Relaxed structures: P6/mmm TiB2(0001) on F-43m AlAs(111)A

7 cells of TiB2(0001) on 4 of AlAs(111)A, with [1-540] along [10-1]; the film is strained by +0.1% and +0.1% in the plane and +0.1% along its normal. The learned potential PET-MAD placed the film on the substrate, for up to three pairs of terminations. DFT then relaxed up to 6 Å on each side of the interface, with the rest of the substrate held and the rest of the film rigid, and the same atoms of each slab alone.

The interface (28 Al, 28 As, 56 B and 28 Ti atoms), relaxed in r2SCAN+rVV10:
140
Lattice="8.0146 0 0 4.0073 6.9409 0 0 0 48" pbc="T T F"
Al 8.012 4.636 7.15
As 4.006 2.316 7.915
As 8.014 2.434 8.147
As 9.919 5.732 8.149
As 6.104 5.73 8.15
Al 8.009 0.007 8.651
Al 4.006 0.179 9.037
Al 2.153 3.388 9.033
Al 5.858 3.384 9.033
As 0 0 11.229
As 4.008 0.005 11.461
As 2.009 3.467 11.459
As 6.006 3.466 11.459
Al 2.004 1.157 12.208
Al 6.011 1.157 12.208
Al 4.007 4.627 12.208
Al 8.015 4.627 12.208
As 2.004 1.157 14.662
As 6.011 1.157 14.662
As 4.007 4.627 14.662
As 8.015 4.627 14.662
Al 4.007 2.314 15.48
Al 8.015 2.314 15.48
Al 6.011 5.784 15.48
Al 10.018 5.784 15.48
As 4.007 2.314 17.934
As 8.015 2.314 17.934
As 6.011 5.784 17.934
As 10.018 5.784 17.934
Al 0 0 18.752
Al 4.007 0 18.752
Al 2.004 3.47 18.752
Al 6.011 3.47 18.752
As 0 0 21.206
As 4.007 0 21.206
As 2.004 3.47 21.206
As 6.011 3.47 21.206
Al 2.004 1.157 22.024
Al 6.011 1.157 22.024
Al 4.007 4.627 22.024
Al 8.015 4.627 22.024
As 4.018 4.66 24.431
As 7.91 4.664 24.396
As 2.041 1.121 24.519
As 6.041 1.165 24.61
Al 8.107 2.392 25.241
Al 9.944 5.673 25.228
Al 4.004 2.384 25.311
Al 5.962 5.775 25.511
Al 5.786 0.241 27.592
Al 6.263 4.213 27.617
Al 10.124 4.594 27.635
As 8.349 2.71 27.684
As 4.068 2.68 27.805
As 7.311 6.551 27.784
As 4.256 6.204 27.85
Ti 7.873 4.897 29.745
Ti 4.39 0.947 29.801
Ti 7.23 1.909 29.777
Ti 2.119 2.93 29.775
Ti 5.602 6.867 29.821
Ti 4.918 3.981 29.853
Ti 10.71 5.929 29.897
B 2.688 1.279 31.348
B 0.963 1.61 31.338
B 5.538 2.271 31.348
B 8.401 3.251 31.345
B 6.689 3.591 31.349
B 7.838 0.291 31.376
B 6.111 0.62 31.382
B 3.827 2.603 31.377
B 3.248 4.249 31.375
B 9.547 4.573 31.37
B 6.128 5.242 31.359
B 4.402 5.589 31.403
B 8.975 6.228 31.363
B 7.271 6.563 31.373
Ti 4.396 0.947 32.979
Ti 7.262 1.942 32.971
Ti 2.103 2.927 32.973
Ti 4.972 3.918 32.984
Ti 7.834 4.905 32.976
Ti 10.691 5.904 32.987
Ti 5.55 6.895 32.979
B 7.833 0.284 34.587
B 6.115 0.614 34.587
B 2.681 1.275 34.587
B 0.963 1.606 34.587
B 5.543 2.267 34.587
B 3.826 2.597 34.587
B 8.405 3.259 34.587
B 6.688 3.589 34.587
B 3.253 4.25 34.587
B 9.55 4.58 34.587
B 6.115 5.242 34.587
B 4.398 5.572 34.587
B 8.978 6.233 34.587
B 7.26 6.564 34.587
Ti 4.398 0.945 36.199
Ti 7.26 1.936 36.199
Ti 2.108 2.928 36.199
Ti 4.971 3.919 36.199
Ti 7.833 4.911 36.199
Ti 10.695 5.903 36.199
Ti 5.543 6.894 36.199
B 7.833 0.283 37.798
B 6.115 0.614 37.799
B 2.68 1.275 37.798
B 0.963 1.605 37.799
B 5.543 2.266 37.798
B 3.825 2.597 37.799
B 8.405 3.258 37.798
B 6.688 3.588 37.799
B 3.253 4.249 37.798
B 9.55 4.58 37.799
B 6.115 5.241 37.798
B 4.398 5.572 37.799
B 8.978 6.232 37.798
B 7.26 6.563 37.799
Ti 4.396 0.943 39.436
Ti 7.259 1.934 39.436
Ti 2.107 2.926 39.436
Ti 4.969 3.917 39.436
Ti 7.831 4.909 39.436
Ti 10.694 5.901 39.436
Ti 5.541 6.892 39.436
B 7.831 0.281 40.93
B 6.114 0.613 40.931
B 2.679 1.273 40.93
B 0.962 1.605 40.931
B 5.541 2.264 40.93
B 3.824 2.596 40.931
B 8.403 3.256 40.93
B 6.687 3.588 40.931
B 3.251 4.247 40.93
B 9.549 4.58 40.931
B 6.113 5.239 40.93
B 4.397 5.571 40.931
B 8.976 6.231 40.93
B 7.259 6.563 40.931

The strained slab of P6/mmm TiB2(0001) alone (56 B and 28 Ti atoms), relaxed in r2SCAN+rVV10:
84
Lattice="8.0146 0 0 4.0073 6.9409 0 0 0 25.6" pbc="T T F"
Ti 4.398 0.933 7.268
Ti 7.261 1.925 7.268
Ti 2.109 2.916 7.268
Ti 4.971 3.908 7.268
Ti 7.833 4.899 7.268
Ti 10.696 5.891 7.268
Ti 5.543 6.883 7.268
B 7.831 0.271 8.799
B 6.118 0.604 8.799
B 2.679 1.262 8.799
B 0.966 1.595 8.799
B 5.541 2.254 8.799
B 3.828 2.587 8.799
B 8.403 3.245 8.799
B 6.691 3.579 8.799
B 3.251 4.237 8.799
B 9.553 4.57 8.799
B 6.114 5.229 8.799
B 4.401 5.562 8.799
B 8.976 6.22 8.799
B 7.263 6.553 8.799
Ti 4.398 0.933 10.415
Ti 7.261 1.925 10.415
Ti 2.109 2.916 10.415
Ti 4.971 3.908 10.415
Ti 7.833 4.899 10.415
Ti 10.696 5.891 10.415
Ti 5.543 6.883 10.415
B 7.833 0.272 12.024
B 6.116 0.603 12.024
B 2.681 1.264 12.024
B 0.964 1.594 12.024
B 5.543 2.255 12.024
B 3.826 2.586 12.024
B 8.406 3.247 12.024
B 6.688 3.577 12.024
B 3.253 4.238 12.024
B 9.551 4.569 12.024
B 6.116 5.23 12.024
B 4.398 5.56 12.024
B 8.978 6.221 12.024
B 7.261 6.552 12.024
Ti 4.398 0.933 13.635
Ti 7.261 1.925 13.635
Ti 2.109 2.916 13.635
Ti 4.971 3.908 13.635
Ti 7.833 4.899 13.635
Ti 10.696 5.891 13.635
Ti 5.543 6.883 13.635
B 7.833 0.271 15.235
B 6.116 0.602 15.235
B 2.681 1.263 15.235
B 0.964 1.594 15.235
B 5.543 2.255 15.235
B 3.826 2.585 15.235
B 8.406 3.246 15.235
B 6.688 3.577 15.235
B 3.253 4.238 15.235
B 9.551 4.568 15.235
B 6.116 5.229 15.235
B 4.398 5.56 15.235
B 8.978 6.221 15.235
B 7.261 6.551 15.235
Ti 4.397 0.931 16.872
Ti 7.259 1.923 16.872
Ti 2.107 2.914 16.872
Ti 4.969 3.906 16.872
Ti 7.832 4.897 16.872
Ti 10.694 5.889 16.872
Ti 5.542 6.88 16.872
B 7.831 0.27 18.367
B 6.114 0.602 18.368
B 2.679 1.261 18.367
B 0.962 1.593 18.368
B 5.541 2.253 18.367
B 3.825 2.585 18.368
B 8.404 3.244 18.367
B 6.687 3.576 18.368
B 3.251 4.236 18.367
B 9.549 4.568 18.368
B 6.114 5.227 18.367
B 4.397 5.559 18.368
B 8.976 6.219 18.367
B 7.26 6.551 18.368

The interface (28 Al, 28 As, 56 B and 28 Ti atoms), relaxed in r2SCAN+rVV10:
140
Lattice="8.0146 0 0 4.0073 6.9409 0 0 0 48" pbc="T T F"
As 4.052 2.343 6.76
As 7.966 2.342 6.761
As 6.01 5.733 6.76
Al 0.438 0.255 7.838
Al 3.571 0.254 7.839
Al 2.001 2.975 7.836
Al 6.008 3.475 7.81
As 10.016 3.497 10.241
As 8.032 6.933 10.244
As 12.004 6.933 10.245
As 6.01 3.473 10.272
Al 2.002 1.162 11.066
Al 6.01 1.178 11.059
Al 4.021 4.622 11.06
Al 7.997 4.621 11.06
As 2.004 1.157 13.523
As 6.011 1.157 13.523
As 4.007 4.627 13.523
As 8.015 4.627 13.523
Al 4.007 2.314 14.341
Al 8.015 2.314 14.341
Al 6.011 5.784 14.341
Al 10.018 5.784 14.341
As 4.007 2.314 16.795
As 8.015 2.314 16.795
As 6.011 5.784 16.795
As 10.018 5.784 16.795
Al 0 0 17.613
Al 4.007 0 17.613
Al 2.004 3.47 17.613
Al 6.011 3.47 17.613
As 0 0 20.067
As 4.007 0 20.067
As 2.004 3.47 20.067
As 6.011 3.47 20.067
Al 2.004 1.157 20.885
Al 6.011 1.157 20.885
Al 4.007 4.627 20.885
Al 8.015 4.627 20.885
As 2.004 1.157 23.339
As 6.011 1.157 23.339
As 4.007 4.627 23.339
As 8.015 4.627 23.339
Al 4.004 2.317 24.023
Al 10.008 5.797 24.11
Al 8.037 2.339 24.176
Al 6.029 5.744 24.245
As 9.382 5.85 26.459
As 8.188 2.298 26.571
As 5.452 5.254 26.559
Al 6.169 3.081 27.775
Al 9.681 3.843 27.834
Al 0.877 0.335 27.882
Al 7.378 6.152 27.877
As 3.645 2.141 28.004
As 6.357 0.084 28.302
Ti 2.604 0.715 30.108
Ti 5.437 1.735 30.077
Ti 8.317 2.722 30.105
Ti 3.19 3.67 30.135
Ti 6.094 4.719 30.109
Ti 8.939 5.639 30.139
Ti 11.806 6.664 30.23
B 6.054 0.057 31.695
B 4.34 0.39 31.654
B 0.908 1.058 31.691
B 7.195 1.384 31.672
B 3.764 2.04 31.682
B 2.046 2.37 31.666
B 6.623 3.031 31.669
B 4.912 3.364 31.666
B 9.487 4.016 31.687
B 7.771 4.35 31.67
B 4.348 5.009 31.68
B 10.635 5.34 31.687
B 7.205 6.007 31.68
B 5.494 6.34 31.695
Ti 2.627 0.718 33.293
Ti 5.48 1.711 33.287
Ti 8.344 2.704 33.295
Ti 3.194 3.688 33.291
Ti 6.058 4.682 33.294
Ti 8.918 5.677 33.292
Ti 11.782 6.667 33.299
B 6.057 0.056 34.901
B 4.339 0.387 34.901
B 0.904 1.048 34.901
B 7.202 1.379 34.901
B 3.767 2.04 34.901
B 2.049 2.37 34.901
B 6.629 3.031 34.901
B 4.912 3.362 34.901
B 9.492 4.023 34.901
B 7.774 4.353 34.901
B 4.339 5.014 34.901
B 10.636 5.345 34.901
B 7.202 6.006 34.901
B 5.484 6.336 34.901
Ti 2.622 0.718 36.512
Ti 5.484 1.709 36.512
Ti 8.347 2.701 36.512
Ti 3.194 3.692 36.512
Ti 6.057 4.684 36.512
Ti 8.919 5.675 36.512
Ti 11.781 6.667 36.512
B 6.057 0.056 38.112
B 4.339 0.386 38.112
B 0.904 1.047 38.112
B 7.202 1.378 38.112
B 3.767 2.039 38.112
B 2.049 2.369 38.112
B 6.629 3.03 38.112
B 4.912 3.361 38.112
B 9.491 4.022 38.112
B 7.774 4.353 38.112
B 4.339 5.013 38.112
B 10.636 5.344 38.112
B 7.202 6.005 38.112
B 5.484 6.336 38.112
Ti 2.62 0.715 39.749
Ti 5.483 1.707 39.749
Ti 8.345 2.699 39.749
Ti 3.193 3.69 39.749
Ti 6.055 4.682 39.749
Ti 8.918 5.673 39.749
Ti 11.78 6.665 39.749
B 6.054 0.054 41.243
B 4.338 0.386 41.245
B 0.902 1.045 41.243
B 7.2 1.377 41.245
B 3.765 2.037 41.243
B 2.048 2.369 41.245
B 6.627 3.029 41.243
B 4.91 3.361 41.245
B 9.489 4.02 41.243
B 7.773 4.352 41.245
B 4.337 5.012 41.243
B 10.635 5.344 41.245
B 7.199 6.003 41.243
B 5.483 6.335 41.245
